Relaxed surfaces of AlMnV8 (P4/m)

Miller indices refer to the conventional cell with roughly a = 6.7 Å, c = 3.0 Å. A slab's termination, or an adsorbate's site, needn't be the most stable one. Unless it was free, the lattice is the bulk crystal's, which may come from another functional.

A (100) slab with V12 beyond the crystal's formula (8 Al, 8 Mn and 76 V atoms, net moment 8.6 μB), relaxed in r2SCAN:
92
Lattice="6.0562 0 0 0 13.3423 0 0 0 29.2227" pbc="T T F"
V 1.425 4.473 7.439
V 4.631 4.473 7.439
V 1.431 11.122 7.36
V 4.625 11.122 7.36
V 0 13.251 7.921
Al 3.028 13.293 7.908
V 0 6.687 7.964
Al 3.028 6.674 7.952
V 1.519 2.089 8.59
V 4.537 2.089 8.59
V 1.558 8.873 8.624
V 4.498 8.873 8.624
V 3.028 4.037 9.328
V 0 4.001 9.382
V 0 10.713 9.388
V 3.028 10.75 9.358
V 1.47 6.027 10.007
V 4.586 6.027 10.007
V 1.475 12.661 9.984
V 4.581 12.661 9.984
V 3.028 1.296 10.54
V 0 1.298 10.574
V 0 8.039 10.562
V 3.028 8.04 10.565
Mn 1.524 3.31 11.281
Mn 4.533 3.31 11.281
Mn 1.524 9.999 11.319
Mn 4.532 9.999 11.319
V 0 5.365 11.978
V 3.028 5.355 11.966
V 0 12.001 12
V 3.028 11.995 11.977
V 1.517 0.634 12.497
V 4.54 0.634 12.497
V 1.525 7.334 12.513
V 4.531 7.334 12.513
V 3.028 2.624 13.247
V 0 2.628 13.254
V 0 9.293 13.297
V 3.028 9.3 13.301
V 1.513 4.565 13.931
V 4.543 4.565 13.931
V 1.513 11.222 13.977
V 4.543 11.222 13.977
Al 0 0 14.611
Al 3.028 0 14.611
Al 0 6.671 14.611
Al 3.028 6.671 14.611
V 1.513 2.12 15.245
V 4.543 2.12 15.245
V 1.513 8.777 15.291
V 4.543 8.777 15.291
V 0 4.049 15.926
V 3.028 4.042 15.922
V 0 10.714 15.968
V 3.028 10.719 15.975
V 1.525 6.009 16.71
V 4.531 6.009 16.71
V 1.517 12.708 16.726
V 4.54 12.708 16.726
V 0 1.341 17.222
V 3.028 1.347 17.246
V 0 7.978 17.245
V 3.028 7.988 17.257
Mn 1.524 3.343 17.904
Mn 4.532 3.343 17.904
Mn 1.524 10.032 17.942
Mn 4.533 10.032 17.942
V 0 12.044 18.649
V 0 5.304 18.661
V 3.028 5.302 18.658
V 3.028 12.047 18.683
V 1.475 0.681 19.239
V 4.581 0.681 19.239
V 1.47 7.315 19.216
V 4.586 7.315 19.216
V 0 2.629 19.835
V 0 9.342 19.841
V 3.028 2.593 19.865
V 3.028 9.306 19.895
V 1.558 4.469 20.598
V 4.498 4.469 20.598
V 1.519 11.253 20.633
V 4.537 11.253 20.633
Al 3.028 0.05 21.314
V 0 0.091 21.301
V 0 6.655 21.259
Al 3.028 6.669 21.271
V 1.425 8.869 21.784
V 4.631 8.869 21.784
V 1.431 2.22 21.863
V 4.625 2.22 21.863

A (100) slab (4 Al, 4 Mn and 32 V atoms), relaxed in r2SCAN:
40
Lattice="3.0281 0 0 0 13.3423 0 0 0 27.9023" pbc="T T F"
Al 0 0.008 7.379
V 1.514 2.156 7.961
V 1.514 8.399 8.082
V 0 4.078 8.641
V 0 10.631 8.655
V 1.514 5.964 9.356
V 1.514 12.62 9.396
V 0 1.359 9.877
V 0 7.969 9.988
Mn 1.514 3.344 10.599
Mn 1.514 9.974 10.58
V 0 5.306 11.319
V 0 12.002 11.316
V 1.514 0.678 11.831
V 1.514 7.297 11.899
V 0 2.631 12.611
V 0 9.278 12.633
V 1.514 4.561 13.302
V 1.514 11.235 13.273
Al 0 0.007 13.913
Al 0 6.663 13.988
V 1.514 2.11 14.6
V 1.514 8.778 14.628
V 0 4.04 15.29
V 0 10.735 15.268
V 1.514 12.715 16.002
V 1.514 5.993 16.07
V 0 1.364 16.583
V 0 8.011 16.585
Mn 1.514 3.326 17.302
Mn 1.514 10.039 17.32
V 0 12.043 17.912
V 0 5.312 18.024
V 1.514 0.705 18.545
V 1.514 7.393 18.505
V 0 9.382 19.246
V 0 2.592 19.259
V 1.514 11.614 19.819
V 1.514 4.516 19.941
Al 0 6.664 20.523

A (100) slab with Al2 beyond the crystal's formula (6 Al, 4 Mn and 32 V atoms), relaxed in r2SCAN:
42
Lattice="3.0281 0 0 0 13.3423 0 0 0 27.9023" pbc="T T F"
Al 0 6.665 7.364
Al 0 13.337 7.364
V 1.514 2.117 7.975
V 1.514 8.789 7.975
V 0 4.04 8.739
V 0 10.711 8.739
V 1.514 5.925 9.399
V 1.514 12.596 9.399
V 0 1.319 9.887
V 0 7.99 9.887
Mn 1.514 3.307 10.622
Mn 1.514 9.978 10.622
V 0 5.326 11.35
V 0 11.997 11.35
V 1.514 0.653 11.855
V 1.514 7.324 11.855
V 0 2.62 12.61
V 0 9.291 12.61
V 1.514 4.556 13.299
V 1.514 11.227 13.299
Al 0 0 13.951
Al 0 6.671 13.951
V 1.514 2.115 14.604
V 1.514 8.786 14.604
V 0 4.051 15.293
V 0 10.722 15.293
V 1.514 6.018 16.048
V 1.514 12.689 16.048
V 0 1.345 16.552
V 0 8.016 16.552
Mn 1.514 3.364 17.281
Mn 1.514 10.035 17.281
V 0 5.353 18.015
V 0 12.024 18.015
V 1.514 0.746 18.503
V 1.514 7.417 18.503
V 0 2.631 19.164
V 0 9.302 19.164
V 1.514 4.554 19.928
V 1.514 11.225 19.928
Al 0 0.006 20.538
Al 0 6.677 20.538

A (100) slab with Mn2V30 beyond the crystal's formula (6 Al, 8 Mn and 78 V atoms, net moment 10.8 μB), relaxed in r2SCAN:
92
Lattice="6.0562 0 0 0 13.3423 0 0 0 29.2227" pbc="T T F"
V 1.426 11.051 7.418
V 4.63 11.051 7.418
V 1.454 4.442 7.453
V 4.602 4.442 7.453
V 0 13.22 7.903
Al 3.028 13.245 7.908
V 0 6.697 7.978
V 3.028 6.653 8.009
V 1.503 2.047 8.585
V 4.553 2.047 8.585
V 1.58 8.757 8.658
V 4.476 8.757 8.658
V 3.028 4.017 9.32
V 0 4 9.367
V 0 10.657 9.381
V 3.028 10.712 9.367
V 1.545 6.058 9.935
V 4.511 6.058 9.935
V 1.472 12.641 9.982
V 4.584 12.641 9.982
V 3.028 1.292 10.526
V 0 1.296 10.564
V 0 8.042 10.587
V 3.028 8.042 10.614
Mn 1.516 3.318 11.272
Mn 4.54 3.318 11.272
Mn 1.525 10.001 11.343
Mn 4.531 10.001 11.343
V 0 5.362 11.948
V 3.028 5.364 11.968
V 0 11.99 11.995
V 3.028 11.99 11.976
V 1.515 0.631 12.487
V 4.541 0.631 12.487
V 1.521 7.329 12.522
V 4.535 7.329 12.522
V 0 2.631 13.246
V 3.028 2.622 13.239
V 0 9.292 13.31
V 3.028 9.303 13.321
V 1.515 4.569 13.926
V 4.542 4.569 13.926
V 1.513 11.222 13.987
V 4.543 11.222 13.987
Al 0 0 14.611
Al 3.028 0 14.611
Al 0 6.671 14.611
Al 3.028 6.671 14.611
V 1.513 2.12 15.235
V 4.543 2.12 15.235
V 1.515 8.773 15.297
V 4.542 8.773 15.297
V 3.028 4.039 15.902
V 0 4.05 15.913
V 0 10.711 15.977
V 3.028 10.721 15.984
V 1.521 6.013 16.701
V 4.535 6.013 16.701
V 1.515 12.711 16.736
V 4.541 12.711 16.736
V 0 1.352 17.228
V 3.028 1.352 17.247
V 0 7.98 17.275
V 3.028 7.978 17.255
Mn 1.525 3.342 17.88
Mn 4.531 3.342 17.88
Mn 1.516 10.024 17.95
Mn 4.54 10.024 17.95
V 0 5.3 18.636
V 3.028 5.3 18.609
V 0 12.046 18.659
V 3.028 12.05 18.697
V 1.472 0.701 19.241
V 4.584 0.701 19.241
V 1.545 7.284 19.288
V 4.511 7.284 19.288
V 0 2.685 19.841
V 3.028 2.63 19.856
V 0 9.343 19.856
V 3.028 9.326 19.903
V 1.58 4.585 20.565
V 4.476 4.585 20.565
V 1.503 11.295 20.638
V 4.553 11.295 20.638
V 0 6.646 21.244
V 3.028 6.689 21.214
V 0 0.122 21.32
Al 3.028 0.097 21.315
V 1.426 2.292 21.805
V 4.63 2.292 21.805
V 1.454 8.901 21.77
V 4.602 8.901 21.77

A (100) slab with Mn2V24 beyond the crystal's formula (2 Al, 4 Mn and 40 V atoms), relaxed in r2SCAN:
46
Lattice="3.0281 0 0 0 13.3423 0 0 0 29.2227" pbc="T T F"
V 1.514 4.39 7.449
V 1.514 11.062 7.449
V 0 6.596 8.048
V 0 13.267 8.048
V 1.514 1.929 8.637
V 1.514 8.601 8.637
V 0 3.966 9.344
V 0 10.637 9.344
V 1.514 5.989 9.938
V 1.514 12.66 9.938
V 0 1.306 10.568
V 0 7.977 10.568
Mn 1.514 3.316 11.296
Mn 1.514 9.987 11.296
V 0 5.343 11.984
V 0 12.014 11.984
V 1.514 0.654 12.52
V 1.514 7.325 12.52
V 0 2.626 13.271
V 0 9.297 13.271
V 1.514 4.562 13.946
V 1.514 11.233 13.946
Al 0 0 14.611
Al 0 6.671 14.611
V 1.514 2.109 15.277
V 1.514 8.78 15.277
V 0 4.045 15.951
V 0 10.716 15.951
V 1.514 6.017 16.703
V 1.514 12.688 16.703
V 0 1.328 17.238
V 0 7.999 17.238
Mn 1.514 3.355 17.927
Mn 1.514 10.026 17.927
V 0 5.365 18.655
V 0 12.036 18.655
V 1.514 0.682 19.284
V 1.514 7.353 19.284
V 0 2.705 19.879
V 0 9.376 19.879
V 1.514 4.742 20.586
V 1.514 11.413 20.586
V 0 0.075 21.175
V 0 6.746 21.175
V 1.514 2.281 21.774
V 1.514 8.952 21.774

A (100) slab with Al8V4 beyond the crystal's formula (16 Al, 8 Mn and 68 V atoms, net moment 2.5 μB), relaxed in r2SCAN:
92
Lattice="6.0562 0 0 0 13.3423 0 0 0 29.2227" pbc="T T F"
Al 4.542 11.26 7.239
V 1.514 4.409 7.315
Al 4.542 4.628 7.286
V 1.514 11.068 7.304
Al 0.017 6.676 8.028
Al 3.011 6.676 8.028
Al 0.017 13.311 7.968
Al 3.011 13.311 7.968
V 4.542 2.169 8.504
V 4.542 8.863 8.6
V 1.514 2.092 8.651
V 1.514 8.83 8.667
V 0.013 4.052 9.331
V 3.015 4.052 9.331
V 0.003 10.713 9.339
V 3.025 10.713 9.339
V 1.514 5.96 10.103
V 4.542 5.99 10.109
V 1.514 12.591 10.059
V 4.542 12.641 10.071
V 3.04 1.301 10.522
V 6.044 1.301 10.522
V 3.032 8.021 10.544
V 6.052 8.021 10.544
Mn 4.542 3.313 11.244
Mn 1.514 3.303 11.289
Mn 1.514 9.987 11.324
Mn 4.542 9.995 11.296
V 0 5.342 12
V 3.028 5.342 12
V 0.002 12.003 11.999
V 3.026 12.003 11.999
V 1.514 0.648 12.489
V 4.542 0.656 12.494
V 1.514 7.36 12.51
V 4.542 7.368 12.509
V 0.001 2.614 13.246
V 3.027 2.614 13.246
V 0.004 9.3 13.292
V 3.024 9.3 13.292
V 1.514 4.557 13.925
V 4.542 4.563 13.916
V 1.514 11.223 13.967
V 4.542 11.219 13.958
Al 0 0 14.611
Al 3.028 0 14.611
Al 0 6.671 14.611
Al 3.028 6.671 14.611
V 1.514 2.124 15.265
V 4.542 2.12 15.255
V 1.514 8.78 15.307
V 4.542 8.785 15.297
V 3.032 4.042 15.931
V 6.052 4.042 15.931
V 3.029 10.728 15.977
V 6.055 10.728 15.977
V 1.514 5.975 16.714
V 4.542 5.983 16.713
V 1.514 12.687 16.728
V 4.542 12.694 16.734
V 3.03 1.339 17.224
V 6.054 1.339 17.224
V 0 8 17.223
V 3.028 8 17.223
Mn 1.514 3.348 17.927
Mn 4.542 3.355 17.899
Mn 4.542 10.039 17.934
Mn 1.514 10.029 17.979
V 0.004 5.321 18.678
V 3.024 5.321 18.678
V 0.012 12.041 18.701
V 3.016 12.041 18.701
V 1.514 7.353 19.114
V 4.542 7.382 19.119
V 1.514 0.701 19.152
V 4.542 0.752 19.164
V 3.032 2.629 19.884
V 6.053 2.629 19.884
V 3.041 9.29 19.892
V 6.043 9.29 19.892
V 1.514 4.48 20.623
V 4.542 4.512 20.556
V 4.542 11.25 20.572
V 1.514 11.173 20.718
Al 3.045 6.666 21.194
Al 6.04 6.666 21.194
Al 3.045 0.031 21.255
Al 6.039 0.031 21.255
V 4.542 2.275 21.919
Al 1.514 8.714 21.937
V 4.542 8.933 21.907
Al 1.514 2.082 21.984

A (100) slab with Al3Mn5V4 beyond the crystal's formula (6 Al, 8 Mn and 28 V atoms), relaxed in r2SCAN:
42
Lattice="3.0281 0 0 0 13.3423 0 0 0 27.9023" pbc="T T F"
Al 0 0.064 7.38
Al 0 6.735 7.38
Mn 1.514 2.066 8.07
Mn 1.514 8.737 8.07
V 0 4.021 8.577
V 0 10.692 8.577
V 1.514 5.927 9.4
V 1.514 12.598 9.4
V 0 1.326 9.929
V 0 7.997 9.929
Mn 1.514 3.323 10.586
Mn 1.514 9.994 10.586
V 0 5.329 11.323
V 0 12 11.323
V 1.514 0.65 11.863
V 1.514 7.321 11.863
V 0 2.62 12.612
V 0 9.291 12.612
V 1.514 4.56 13.28
V 1.514 11.231 13.28
Al 0 0 13.951
Al 0 6.671 13.951
V 1.514 2.111 14.622
V 1.514 8.782 14.622
V 0 4.051 15.29
V 0 10.722 15.29
V 1.514 6.021 16.039
V 1.514 12.692 16.039
V 0 1.343 16.58
V 0 8.014 16.58
Mn 1.514 3.348 17.316
Mn 1.514 10.019 17.316
V 0 5.345 17.973
V 0 12.016 17.973
V 1.514 0.745 18.502
V 1.514 7.416 18.502
V 0 2.65 19.325
V 0 9.321 19.325
Mn 1.514 4.605 19.832
Mn 1.514 11.276 19.832
Al 0 6.607 20.522
Al 0 13.278 20.522

A (100) slab with Al10V2 beyond the crystal's formula (18 Al, 8 Mn and 66 V atoms, net moment 1.3 μB), relaxed in r2SCAN:
92
Lattice="6.0562 0 0 0 13.3423 0 0 0 29.2227" pbc="T T F"
V 1.514 4.358 7.331
Al 4.542 4.594 7.28
Al 1.514 11.249 7.274
Al 4.542 11.279 7.284
Al 0.02 0.038 7.961
Al 3.008 0.038 7.961
Al 0.028 6.619 8.027
Al 3 6.619 8.027
V 4.542 2.186 8.545
V 1.514 8.792 8.619
V 4.542 8.773 8.618
V 1.514 2.111 8.72
V 3.03 10.688 9.342
V 6.055 10.688 9.342
V 0.004 4.05 9.356
V 3.024 4.05 9.356
V 4.542 12.617 10.032
V 1.514 5.928 10.119
V 4.542 5.968 10.111
V 1.514 12.621 10.067
V 3.042 1.307 10.55
V 6.043 1.307 10.55
V 0.004 7.985 10.52
V 3.025 7.985 10.52
Mn 1.514 3.302 11.327
Mn 4.542 3.31 11.276
Mn 1.514 9.979 11.273
Mn 4.542 9.98 11.271
V 3.029 5.335 12.024
V 6.055 5.335 12.024
V 0.001 11.993 11.981
V 3.027 11.993 11.981
V 1.514 0.648 12.493
V 4.542 0.66 12.485
V 1.514 7.345 12.508
V 4.542 7.349 12.511
V 0 2.612 13.276
V 3.029 2.612 13.276
V 0.004 9.294 13.259
V 3.024 9.294 13.259
V 4.542 4.555 13.945
V 1.514 11.226 13.937
V 4.542 11.22 13.932
V 1.514 4.552 13.955
Al 0 0 14.611
Al 3.028 0 14.611
Al 0 6.671 14.611
Al 3.028 6.671 14.611
V 1.514 2.122 15.291
V 4.542 2.116 15.286
V 1.514 8.787 15.277
V 4.542 8.79 15.268
V 0 10.73 15.947
V 3.028 10.73 15.947
V 3.032 4.048 15.964
V 6.053 4.048 15.964
V 1.514 5.993 16.712
V 4.542 5.997 16.715
V 1.514 12.682 16.738
V 4.542 12.695 16.73
V 3.029 1.349 17.242
V 6.055 1.349 17.242
V 0.001 8.008 17.199
V 3.027 8.008 17.199
Mn 4.542 3.364 17.949
Mn 1.514 10.032 17.947
Mn 4.542 10.04 17.895
Mn 1.514 3.363 17.952
V 3.032 5.357 18.702
V 6.053 5.357 18.702
V 0.013 12.036 18.673
V 3.015 12.036 18.673
V 1.514 7.375 19.112
V 4.542 7.414 19.104
V 1.514 0.725 19.191
V 4.542 0.721 19.156
V 0.001 2.654 19.88
V 3.027 2.654 19.88
V 3.032 9.292 19.866
V 6.053 9.292 19.866
V 4.542 11.231 20.503
V 1.514 4.569 20.604
V 4.542 4.55 20.604
V 1.514 11.156 20.678
Al 3.056 6.723 21.195
Al 6.028 6.723 21.195
Al 3.048 13.304 21.262
Al 6.037 13.304 21.262
Al 1.514 2.064 21.938
Al 4.542 2.093 21.949
Al 1.514 8.748 21.943
V 4.542 8.984 21.892

A (100) slab with Al4V6 beyond the crystal's formula (8 Al, 4 Mn and 38 V atoms, net moment 0.4 μB), relaxed in r2SCAN:
50
Lattice="3.0281 0 0 0 13.3423 0 0 0 30.5732" pbc="T T F"
Al 0 9.264 7.381
V 0 2.629 7.459
V 1.514 4.552 7.907
V 1.514 11.32 7.88
Al 0 0.031 8.65
Al 0 6.689 8.694
V 1.514 2.128 9.291
V 1.514 8.742 9.443
V 0 4.056 9.933
V 0 10.729 9.857
V 1.514 5.961 10.749
V 1.514 12.65 10.717
V 0 1.337 11.249
V 0 8.022 11.277
Mn 1.514 10.033 11.948
Mn 1.514 3.331 11.954
V 0 12.011 12.641
V 0 5.324 12.66
V 1.514 0.656 13.174
V 1.514 7.349 13.174
V 0 2.615 13.959
V 0 9.312 13.96
V 1.514 4.554 14.62
V 1.514 11.232 14.616
Al 0 0 15.287
Al 0 6.671 15.287
V 1.514 2.11 15.958
V 1.514 8.788 15.953
V 0 4.031 16.613
V 0 10.727 16.615
V 1.514 5.994 17.399
V 1.514 12.686 17.399
V 0 1.332 17.932
V 0 8.018 17.913
Mn 1.514 3.309 18.626
Mn 1.514 10.011 18.619
V 0 5.32 19.296
V 0 12.005 19.324
V 1.514 7.381 19.824
V 1.514 0.692 19.856
V 0 9.286 20.64
V 0 2.613 20.716
V 1.514 4.6 21.131
V 1.514 11.214 21.282
Al 0 6.653 21.879
Al 0 13.311 21.923
V 1.514 2.023 22.693
V 1.514 8.79 22.666
V 0 10.714 23.114
Al 0 4.078 23.192

A (100) slab with Mn8V24 beyond the crystal's formula (6 Al, 14 Mn and 72 V atoms, net moment 0.1 μB), relaxed in r2SCAN:
92
Lattice="6.0562 0 0 0 13.3423 0 0 0 29.2227" pbc="T T F"
V 1.505 4.443 7.382
V 4.551 4.443 7.382
V 1.445 11.1 7.369
V 4.612 11.1 7.369
Mn 3.028 6.604 7.949
Mn 0 6.613 7.955
Mn 0 13.273 8.001
Al 3.028 13.323 7.964
V 1.52 8.707 8.55
V 4.536 8.707 8.55
V 1.502 2.13 8.659
V 4.554 2.13 8.659
V 3.028 3.997 9.345
V 0 10.646 9.346
V 3.028 10.691 9.29
V 0 4.022 9.357
V 1.518 5.983 9.966
V 4.538 5.983 9.966
V 1.497 12.681 10.034
V 4.559 12.681 10.034
V 0 1.379 10.6
V 3.028 1.363 10.572
V 0 7.965 10.572
V 3.028 7.975 10.567
Mn 1.521 9.975 11.249
Mn 4.536 9.975 11.249
Mn 1.517 3.328 11.355
Mn 4.539 3.328 11.355
V 3.028 12.021 11.95
V 0 5.314 11.974
V 3.028 5.313 11.971
V 0 12.029 11.963
V 1.517 0.685 12.51
V 4.539 0.685 12.51
V 1.514 7.284 12.501
V 4.542 7.284 12.501
V 0 9.287 13.232
V 3.028 9.289 13.233
V 0 2.63 13.337
V 3.028 2.629 13.332
V 1.515 11.237 13.909
V 4.542 11.237 13.909
V 1.514 4.553 13.992
V 4.542 4.553 13.992
Al 0 0 14.611
Al 3.028 0 14.611
Al 0 6.671 14.611
Al 3.028 6.671 14.611
V 1.514 8.789 15.231
V 4.542 8.789 15.231
V 1.515 2.105 15.313
V 4.542 2.105 15.313
V 0 10.713 15.886
V 3.028 10.713 15.891
V 0 4.055 15.991
V 3.028 4.053 15.99
V 1.514 6.058 16.721
V 4.542 6.058 16.721
V 1.517 12.657 16.712
V 4.539 12.657 16.712
V 0 8.029 17.249
V 0 1.314 17.26
V 3.028 1.321 17.273
V 3.028 8.029 17.252
Mn 1.517 10.015 17.868
Mn 4.539 10.015 17.868
Mn 1.521 3.367 17.973
Mn 4.536 3.367 17.973
V 0 11.963 18.623
V 0 5.377 18.651
V 3.028 5.368 18.656
V 3.028 11.979 18.651
V 1.497 0.661 19.188
V 4.559 0.661 19.188
V 1.518 7.36 19.256
V 4.538 7.36 19.256
V 0 2.697 19.877
V 3.028 2.652 19.933
V 0 9.32 19.866
V 3.028 9.345 19.878
V 1.502 11.213 20.564
V 4.554 11.213 20.564
V 1.52 4.636 20.673
V 4.536 4.636 20.673
Mn 0 0.069 21.222
Al 3.028 0.02 21.258
Mn 0 6.73 21.268
Mn 3.028 6.738 21.274
V 1.505 8.899 21.841
V 4.551 8.899 21.841
V 1.445 2.243 21.854
V 4.612 2.243 21.854

A (100) slab with Al6V4 beyond the crystal's formula (10 Al, 4 Mn and 36 V atoms), relaxed in r2SCAN:
50
Lattice="3.0281 0 0 0 13.3423 0 0 0 30.5732" pbc="T T F"
Al 0 2.604 7.392
Al 0 9.275 7.392
V 1.514 4.653 7.9
V 1.514 11.324 7.9
Al 0 0.04 8.701
Al 0 6.712 8.701
V 1.514 2.08 9.46
V 1.514 8.751 9.46
V 0 4.038 9.885
V 0 10.709 9.885
V 1.514 5.926 10.737
V 1.514 12.597 10.737
V 0 1.332 11.278
V 0 8.004 11.278
Mn 1.514 3.338 11.964
Mn 1.514 10.009 11.964
V 0 5.319 12.653
V 0 11.99 12.653
V 1.514 0.662 13.171
V 1.514 7.333 13.171
V 0 2.625 13.963
V 0 9.296 13.963
V 1.514 4.556 14.619
V 1.514 11.227 14.619
Al 0 0 15.287
Al 0 6.671 15.287
V 1.514 2.115 15.955
V 1.514 8.786 15.955
V 0 4.047 16.611
V 0 10.718 16.611
V 1.514 6.01 17.403
V 1.514 12.681 17.403
V 0 1.352 17.92
V 0 8.024 17.92
Mn 1.514 3.333 18.61
Mn 1.514 10.004 18.61
V 0 5.339 19.295
V 0 12.01 19.295
V 1.514 0.745 19.836
V 1.514 7.416 19.836
V 0 2.633 20.688
V 0 9.304 20.688
V 1.514 4.591 21.113
V 1.514 11.263 21.113
Al 0 6.631 21.872
Al 0 13.302 21.872
V 1.514 2.018 22.673
V 1.514 8.69 22.673
Al 0 4.067 23.181
Al 0 10.738 23.181

A (100) slab with Al6 beyond the crystal's formula (10 Al, 4 Mn and 32 V atoms), relaxed in r2SCAN:
46
Lattice="3.0281 0 0 0 13.3423 0 0 0 29.2227" pbc="T T F"
Al 1.514 4.605 7.291
Al 1.514 11.276 7.291
Al 0 0.037 8
Al 0 6.709 8
V 1.514 2.153 8.655
V 1.514 8.824 8.655
V 0 4.03 9.363
V 0 10.701 9.363
V 1.514 5.931 10.074
V 1.514 12.602 10.074
V 0 1.309 10.53
V 0 7.98 10.53
Mn 1.514 3.302 11.3
Mn 1.514 9.974 11.3
V 0 5.319 12.006
V 0 11.99 12.006
V 1.514 0.655 12.498
V 1.514 7.327 12.498
V 0 2.611 13.27
V 0 9.282 13.27
V 1.514 4.552 13.947
V 1.514 11.224 13.947
Al 0 0 14.611
Al 0 6.671 14.611
V 1.514 2.119 15.276
V 1.514 8.79 15.276
V 0 4.06 15.953
V 0 10.731 15.953
V 1.514 6.016 16.725
V 1.514 12.687 16.725
V 0 1.353 17.216
V 0 8.024 17.216
Mn 1.514 3.369 17.923
Mn 1.514 10.04 17.923
V 0 5.362 18.693
V 0 12.033 18.693
V 1.514 0.74 19.149
V 1.514 7.411 19.149
V 0 2.641 19.86
V 0 9.312 19.86
V 1.514 4.518 20.568
V 1.514 11.189 20.568
Al 0 6.634 21.223
Al 0 13.305 21.223
Al 1.514 2.066 21.932
Al 1.514 8.737 21.932

A (100) slab with Al7Mn beyond the crystal's formula (10 Al, 4 Mn and 24 V atoms), relaxed in r2SCAN:
38
Lattice="3.0281 0 0 0 13.3423 0 0 0 26.5819" pbc="T T F"
Al 1.514 1.918 7.241
Al 1.514 8.589 7.241
Al 0 4.033 7.97
Al 0 10.704 7.97
V 1.514 6.098 8.723
V 1.514 12.769 8.723
V 0 1.338 9.275
V 0 8.009 9.275
Mn 1.514 3.297 10.019
Mn 1.514 9.968 10.019
V 0 5.337 10.569
V 0 12.008 10.569
V 1.514 0.633 11.199
V 1.514 7.304 11.199
V 0 2.614 11.976
V 0 9.285 11.976
V 1.514 4.569 12.616
V 1.514 11.24 12.616
Al 0 0 13.291
Al 0 6.671 13.291
V 1.514 2.102 13.966
V 1.514 8.774 13.966
V 0 4.057 14.605
V 0 10.728 14.605
V 1.514 6.039 15.383
V 1.514 12.71 15.383
V 0 1.334 16.013
V 0 8.005 16.013
Mn 1.514 3.374 16.563
Mn 1.514 10.045 16.563
V 0 5.333 17.307
V 0 12.005 17.307
V 1.514 0.573 17.859
V 1.514 7.244 17.859
Al 0 2.638 18.612
Al 0 9.31 18.612
Al 1.514 4.753 19.341
Al 1.514 11.424 19.341
